Monoclinic Li2IrI5Br from first principles

This crystal was modelled from Li2IrBr6 (P-31m; itself a constructed crystal) by replacing 83.3% of the Br by I in an ordered pattern.

Method
We optimised the atoms and lattice with plane-wave r2SCAN+D3(BJ) in our DFT code, keeping the symmetry. We then ran PBEsol+SOC (VASP) on the result. For comparison we relaxed it with the hybrid HSE06+D3(BJ) (our DFT code).

Computing times, on virtual CPUs of a shared AMD EPYC server
Method | k-points | One run
r2SCAN+D3(BJ) (our DFT code) | 6×6×5 | 2.9 min on 1 CPU
PBEsol+SOC (VASP) | 6×6×5 | not given
HSE06+D3(BJ) (our DFT code) | 6×6×5 | 1.9 min on 8 CPUs
One run is the wall time to compute the 9-atom cell from scratch, at fixed geometry with those k-points, plus any analysis of its bands, orbitals and charges, which differs between methods.

The formation energy's elemental references include the Br2 molecule and the I2 molecule. HSE06+D3(BJ) (our DFT code): In tests on layered crystals, this functional made a layer's own lattice about 1% too small, and put the layers about 3% too close. HSE06+D3(BJ) tends to make a metal's bands too wide and its moments too large, so a GGA is often nearer to measurement. The density of states is a broadened average over interpolated bands, and can be 20% or more from the value at the Fermi level itself. A review of the runs doubts the band gap from r2SCAN+D3(BJ) (our DFT code) and HSE06+D3(BJ) (our DFT code), as a missing or small moment may come from starting with too little spin, or none.

Structure
The crystal is monoclinic, Cm (No. 8), with a = 7.072 Å, b = 11.948 Å, c = 6.444 Å, β = 93.1°. Its sites are Li 4b (0.008, 0.3493, 0.984); I 4b (0.140, 0.1575, 0.764), 4b (0.352, 0.3411, 0.239), 2a (0.316, 0, 0.245); Br 2a (0.688, 0, 0.776); Ir 2a (0.996, 0, 0.005).

Stability
At 0 K, rVV10 in our DFT code finds no imaginary vibration at the zone centre.

Properties
Property | r2SCAN+D3(BJ) | HSE06+D3(BJ) | PBEsol+SOC
Formation energy (eV/atom) | −0.930 | −0.985 | n/a
Volume per atom (Å³) | 30.21 | 27.78 | n/a
Bulk modulus (GPa) | 17 | n/a | n/a
Density of states within 0.4 eV of E_F (states/eV per atom) | 0.63 | 0.35 | 0.52
Shear modulus (GPa) | 5 | n/a | n/a

It has no band gap in r2SCAN+D3(BJ), and the states at the Fermi level are mainly I p and Ir d. It has none in HSE06+D3(BJ) either.